Relaxed surfaces of MoYSc22Se24S24 (P1)

Miller indices refer to the conventional cell with roughly a = 11.7 Å, b = 10.3 Å, c = 14.0 Å, alpha = 71.0°, beta = 77.5°, gamma = 87.8°. A slab's termination, or an adsorbate's site, needn't be the most stable one. Unless it was free, the lattice is the bulk crystal's, which may come from another functional.

A (011) slab (2 Mo, 48 S, 44 Sc, 48 Se and 2 Y atoms, net moment 6 μB), relaxed in r2SCAN with the first 72 atoms held:
144
Lattice="11.6588 0 0 2.649 14.186 0 0 0 32.364" pbc="T T F"
S 2.83 1.186 12.523
S 6.73 1.173 12.509
S 4.179 8.234 12.522
S 8.066 8.21 12.513
S 11.958 8.172 12.487
S 10.616 1.23 12.561
Se 9.859 5.215 12.941
Se 2.115 5.241 12.961
Se 5.966 5.223 12.952
Se 7.284 12.365 12.986
Sc 0.948 2.727 13.213
Sc 4.807 2.662 13.209
Sc 8.653 2.715 13.204
Sc 2.226 9.691 13.231
Sc 6.174 9.718 13.207
Sc 10.069 9.684 13.247
Se 3.249 12.445 13.166
Se 11.298 12.427 13.164
Sc 11.873 6.548 14.599
Sc 4.117 6.585 14.603
Sc 7.979 6.556 14.595
Sc 5.385 13.707 14.602
Sc 9.296 13.718 14.608
Mo 13.206 13.957 14.56
Se 11.945 10.859 14.837
Se 4.291 11.061 14.808
Se 8.144 11.086 14.811
Se 2.94 4.026 14.852
Se 6.789 4.023 14.854
Se 10.697 4.04 14.85
S 4.718 1.017 15.3
S 0.83 1.098 15.316
S 8.599 1.102 15.308
S 2.173 8.037 15.302
S 9.942 8.004 15.302
S 6.082 8.063 15.297
S 13.456 13.238 17.048
S 4.358 6.131 17.246
S 8.198 6.115 17.249
S 12.135 6.095 17.233
S 5.689 13.214 17.185
S 9.584 13.207 17.18
Se 3.762 10.072 17.526
Se 7.519 10.18 17.647
Se 2.282 3.107 17.687
Se 6.153 3.12 17.684
Se 10.052 3.13 17.69
Se 11.341 10.083 17.662
Sc 1.132 0.524 17.898
Sc 5.021 0.519 17.893
Sc 8.913 0.517 17.872
Sc 2.431 7.598 17.933
Sc 6.301 7.645 17.948
Sc 10.193 7.551 17.942
Y 13.446 11.441 19.198
Sc 12.053 4.443 19.313
Sc 4.286 4.456 19.326
Sc 8.163 4.454 19.323
Sc 5.652 11.527 19.275
Sc 9.497 11.541 19.278
Se 10.896 1.834 19.512
Se 3.15 1.86 19.529
Se 7.023 1.854 19.512
Se 12.165 8.868 19.577
Se 4.398 9.023 19.596
Se 8.315 8.969 19.556
S 2.371 5.946 20.035
S 6.249 5.955 20.029
S 7.593 13.03 19.976
S 3.781 13.065 19.971
S 11.434 13.053 19.962
S 10.149 5.94 20.05
S 10.436 3.521 7.719
S 2.67 3.43 7.808
S 6.536 3.43 7.802
S 11.705 10.47 7.815
Se 2.965 14.13 7.772
S 3.98 10.489 7.865
S 7.825 10.515 7.851
Se 4.235 0.215 8.065
Se 8.112 0.163 8.127
Se 1.665 7.291 8.064
Se 5.559 7.302 8.072
Se 9.444 7.326 8.099
Sc 4.606 4.716 8.702
Sc 8.485 4.701 8.703
Sc 12.377 4.711 8.701
Sc 13.647 11.722 8.707
Sc 5.907 11.801 8.746
Sc 9.788 11.738 8.757
Y 10.471 1.53 9.667
Sc 2.716 1.733 9.805
Sc 6.521 1.696 9.79
Sc 11.738 8.729 9.817
Sc 3.98 8.763 9.825
Sc 7.857 8.764 9.841
Se 3.808 13.577 9.947
Se 2.601 6.342 10.054
Se 6.479 6.336 10.06
Se 10.356 6.317 10.07
Se 11.613 13.291 10.12
Se 7.758 13.446 10.082
S 0.754 3.141 10.622
S 4.605 3.145 10.643
S 8.445 3.11 10.614
S 2.012 10.185 10.669
S 5.898 10.211 10.666
S 9.802 10.185 10.689
S 4.52 4.018 21.899
S 8.41 3.953 21.873
S 12.308 4.011 21.898
S 5.856 11.11 21.877
S 9.746 11.094 21.864
S 13.656 11.148 21.926
Se 2.648 0.778 22.449
Se 7.848 7.858 22.437
Se 6.522 0.749 22.462
Se 10.415 0.761 22.458
Se 11.758 7.819 22.489
Se 3.887 7.944 22.469
Sc 6.487 5.408 22.724
Sc 10.308 5.384 22.719
Sc 7.789 12.507 22.719
Sc 11.664 12.519 22.724
Sc 2.574 5.453 22.769
Sc 3.916 12.536 22.769
Mo 1.98 9.455 23.658
Sc 0.636 2.41 23.799
Sc 4.512 2.409 23.797
Sc 8.405 2.38 23.807
Sc 5.823 9.517 23.786
Sc 9.747 9.495 23.772
Se 4.868 6.893 24.395
Se 8.742 6.878 24.432
Se 6.192 13.98 24.442
Se 12.767 7.055 24.535
Se 10.089 13.994 24.466
Se 13.982 14.027 24.472
S 11.738 10.724 24.631
S 2.575 3.673 24.716
S 6.466 3.661 24.702
S 10.341 3.678 24.699
S 3.831 10.725 24.677
S 7.795 10.752 24.688

A (011) slab (2 Mo, 48 S, 44 Sc, 48 Se and 2 Y atoms, net moment 6 μB), relaxed in r2SCAN with the first 72 atoms held:
144
Lattice="11.6588 0 0 2.649 14.186 0 0 0 32.2614" pbc="T T F"
S 10.421 3.332 12.211
S 2.654 3.308 12.348
S 6.549 3.301 12.343
S 3.972 10.411 12.409
S 7.812 10.395 12.413
S 11.749 10.376 12.397
Se 0.727 0.166 12.689
Se 8.306 0.177 12.826
Se 4.484 0.275 12.81
Se 1.896 7.388 12.85
Se 5.767 7.4 12.847
Se 9.666 7.41 12.853
Sc 8.527 4.798 13.035
Sc 4.636 4.8 13.057
Sc 12.405 4.804 13.061
Sc 9.807 11.831 13.105
Sc 5.915 11.926 13.111
Sc 13.704 11.878 13.097
Y 10.411 1.535 14.362
Sc 2.618 1.622 14.438
Sc 6.462 1.635 14.441
Sc 3.9 8.736 14.489
Sc 7.777 8.735 14.486
Sc 11.667 8.723 14.476
Se 2.764 6.141 14.693
Se 6.637 6.135 14.675
Se 10.51 6.115 14.675
Se 11.779 13.148 14.741
Se 7.929 13.249 14.72
Se 4.012 13.303 14.759
S 4.558 3.125 15.14
S 8.399 3.148 15.125
S 0.746 3.16 15.134
S 1.985 10.226 15.198
S 5.863 10.236 15.193
S 9.763 10.22 15.213
S 11.958 8.172 17.048
S 2.83 1.186 17.084
S 6.73 1.173 17.071
S 10.616 1.23 17.122
S 4.179 8.234 17.083
S 8.066 8.21 17.074
Se 2.115 5.241 17.522
Se 5.966 5.223 17.513
Se 9.859 5.215 17.503
Se 7.284 12.365 17.547
Se 3.249 12.445 17.727
Se 11.298 12.427 17.726
Sc 0.948 2.727 17.775
Sc 4.807 2.662 17.77
Sc 8.653 2.715 17.765
Sc 2.226 9.691 17.792
Sc 6.174 9.718 17.768
Sc 10.069 9.684 17.808
Mo 13.206 13.957 19.121
Sc 11.873 6.548 19.16
Sc 4.117 6.585 19.164
Sc 7.979 6.556 19.156
Sc 5.385 13.707 19.164
Sc 9.296 13.718 19.169
Se 2.94 4.026 19.413
Se 6.789 4.023 19.415
Se 10.697 4.04 19.412
Se 11.945 10.859 19.399
Se 4.291 11.061 19.369
Se 8.144 11.086 19.372
S 4.718 1.017 19.861
S 0.83 1.098 19.877
S 8.599 1.102 19.869
S 2.173 8.037 19.863
S 9.942 8.004 19.863
S 6.082 8.063 19.858
S 10.178 5.611 7.613
S 11.592 12.608 7.65
S 2.401 5.571 7.669
S 6.314 5.567 7.688
S 7.683 12.619 7.682
S 3.781 12.66 7.681
Se 3.949 2.303 7.886
Se 5.31 9.393 7.873
Se 9.225 9.411 7.88
Se 13.115 9.398 7.872
Se 11.782 2.489 8.216
Se 8.232 2.585 8.23
Sc 4.345 6.826 8.574
Sc 8.224 6.896 8.564
Sc 12.143 6.863 8.568
Sc 9.669 13.831 8.615
Sc 5.745 13.901 8.577
Sc 13.492 13.89 8.641
Sc 2.361 3.797 9.646
Mo 10.151 4.089 9.572
Sc 11.589 10.844 9.64
Sc 7.679 10.883 9.637
Sc 6.352 3.911 9.718
Sc 3.825 10.895 9.651
Se 5.045 1.419 9.818
Se 2.356 8.508 9.908
Se 6.218 8.51 9.906
Se 10.124 8.495 9.905
Se 8.798 1.11 10.035
Se 1.144 1.265 10.006
S 4.32 5.254 10.492
S 12.085 5.326 10.502
S 8.251 5.405 10.532
S 9.618 12.237 10.494
S 5.741 12.308 10.499
S 13.495 12.263 10.5
S 13.423 13.247 21.608
S 12.09 6.094 21.736
S 5.662 13.261 21.709
S 9.549 13.257 21.705
S 4.338 6.153 21.755
S 8.169 6.161 21.762
Se 2.427 2.901 22.325
Se 10.191 2.921 22.303
Se 6.299 2.96 22.281
Se 3.862 9.885 22.282
Se 11.501 9.93 22.285
Se 7.655 10.01 22.281
Sc 8.847 0.482 22.546
Sc 1.042 0.486 22.551
Sc 4.951 0.517 22.564
Sc 2.34 7.516 22.569
Sc 10.142 7.523 22.603
Sc 6.233 7.616 22.625
Sc 5.689 11.668 23.625
Sc 9.515 11.657 23.615
Sc 12.076 4.52 23.662
Sc 4.325 4.562 23.666
Sc 8.171 4.555 23.653
Y 13.46 11.553 23.68
Se 7.207 1.94 24.25
Se 11.092 1.919 24.283
Se 3.389 1.99 24.317
Se 12.345 8.885 24.289
Se 8.552 9.055 24.288
Se 4.709 9.136 24.397
S 7.607 12.937 24.534
S 3.812 13.001 24.545
S 11.406 12.951 24.548
S 2.358 5.802 24.561
S 6.25 5.828 24.587
S 10.132 5.776 24.574

A (010) slab (2 Mo, 48 S, 44 Sc, 48 Se and 2 Y atoms, net moment 6 μB), relaxed in r2SCAN with the first 72 atoms held:
144
Lattice="11.6588 0 0 3.0349 13.6543 0 0 0 32.7662" pbc="T T F"
S 8.599 0.148 12.501
S 0.83 0.15 12.51
S 4.718 0.081 12.554
S 2.371 6.915 12.596
S 6.249 6.918 12.586
S 10.149 6.921 12.612
Se 2.282 3.24 12.847
Se 6.153 3.247 12.836
Se 10.052 3.258 12.834
Se 7.67 10.084 12.828
Se 3.635 10.266 12.904
Se 11.684 10.251 12.915
Mo 13.592 12.322 12.875
Sc 4.286 5.346 13.108
Sc 8.163 5.343 13.107
Sc 12.053 5.328 13.108
Sc 5.771 12.169 13.078
Sc 9.682 12.182 13.074
Sc 1.132 1.511 14.778
Sc 5.021 1.504 14.778
Sc 8.913 1.488 14.764
Sc 2.612 8.312 14.846
Sc 6.56 8.315 14.811
Sc 10.455 8.318 14.864
Se 3.15 3.603 15.042
Se 7.023 3.587 15.033
Se 10.896 3.572 15.047
Se 4.677 10.392 15.048
Se 8.53 10.412 15.033
Se 12.331 10.265 15.208
S 13.842 13.512 15.175
S 8.452 6.743 15.345
S 4.565 6.767 15.335
S 6.075 13.589 15.291
S 9.97 13.58 15.292
S 12.344 6.698 15.352
S 1.132 1.745 17.414
S 4.944 1.723 17.442
S 8.785 1.73 17.415
S 2.559 8.538 17.488
S 10.328 8.514 17.511
S 6.468 8.553 17.466
Se 2.501 4.898 17.714
Se 6.351 4.879 17.72
Se 10.245 4.866 17.718
Se 4.148 11.544 17.701
Se 7.905 11.707 17.714
Se 11.727 11.647 17.792
Y 10.797 0.035 17.972
Sc 3.003 0.15 17.967
Sc 6.848 0.162 17.961
Sc 4.503 7.004 17.98
Sc 8.365 6.977 17.994
Sc 12.259 6.973 18.002
Sc 1.334 3.248 19.628
Sc 9.039 3.233 19.629
Sc 5.193 3.198 19.668
Sc 2.817 10.03 19.699
Sc 10.579 10.002 19.737
Sc 6.687 10.075 19.677
Se 3.326 5.318 19.922
Se 7.175 5.317 19.925
Se 11.083 5.328 19.911
Se 8.701 12.142 19.933
Se 4.784 12.209 19.924
Se 12.551 12.083 20.017
S 7.116 1.636 20.186
S 3.216 1.655 20.187
S 11.002 1.713 20.184
S 4.744 8.493 20.21
S 8.584 8.484 20.224
S 12.521 8.458 20.225
S 3.991 11.822 7.645
S 2.374 4.967 7.729
S 6.279 4.997 7.727
S 7.765 11.854 7.712
S 11.553 11.885 7.658
Se 1.975 1.433 7.8
Se 5.845 1.42 7.817
Se 9.746 1.445 7.791
S 10.151 5.02 7.751
Se 3.652 8.038 7.834
Se 7.439 8.264 7.829
Se 11.31 8.282 7.876
Y 13.588 10.344 8.351
Sc 12.075 3.649 8.485
Sc 4.331 3.654 8.487
Sc 8.209 3.663 8.496
Sc 5.863 10.478 8.483
Sc 9.675 10.502 8.461
Sc 3.977 13.43 9.737
Sc 11.694 13.45 9.745
Sc 2.453 6.56 9.825
Sc 6.323 6.618 9.797
Sc 7.843 13.423 9.807
Sc 10.221 6.57 9.857
Se 2.821 1.883 9.993
Se 6.693 1.896 10.003
Se 10.587 1.883 9.988
Se 4.338 8.738 10.018
Se 8.249 8.704 10.04
Se 12.115 8.624 10.113
S 13.65 11.97 10.444
S 4.394 5.098 10.517
S 8.244 5.107 10.524
S 12.155 5.068 10.525
S 5.878 11.929 10.501
S 9.782 11.918 10.498
S 1.191 3.543 22.195
S 8.977 3.539 22.204
S 5.09 3.506 22.257
S 6.631 10.348 22.293
S 10.482 10.348 22.298
S 2.761 10.362 22.263
Mo 10.937 2.064 22.681
Se 6.589 6.752 22.684
Se 8.111 13.583 22.664
Sc 12.476 8.855 22.82
Sc 7.011 2.001 22.95
Se 1.002 0.043 22.979
Sc 3.129 2.001 22.976
Se 2.658 6.718 22.996
Se 10.61 6.743 23.024
Sc 4.688 8.844 23.024
Sc 8.521 8.805 22.988
Se 9.15 0.077 23.143
Sc 5.218 4.954 24.292
Sc 6.797 11.781 24.335
Sc 1.135 4.735 24.358
Sc 9.158 4.745 24.385
Sc 2.671 11.621 24.409
Sc 10.663 11.591 24.466
Se 5.904 0.161 24.891
S 10.975 3.093 24.931
Se 7.467 7.001 24.888
Se 2.255 0.379 24.987
S 7.106 3.491 25.04
S 3.217 3.631 25.039
Se 3.79 7.216 25.026
S 12.525 9.995 25.037
S 8.646 10.296 25.112
S 4.759 10.499 25.064
Se 11.062 6.599 25.362
Se 12.529 13.412 25.478
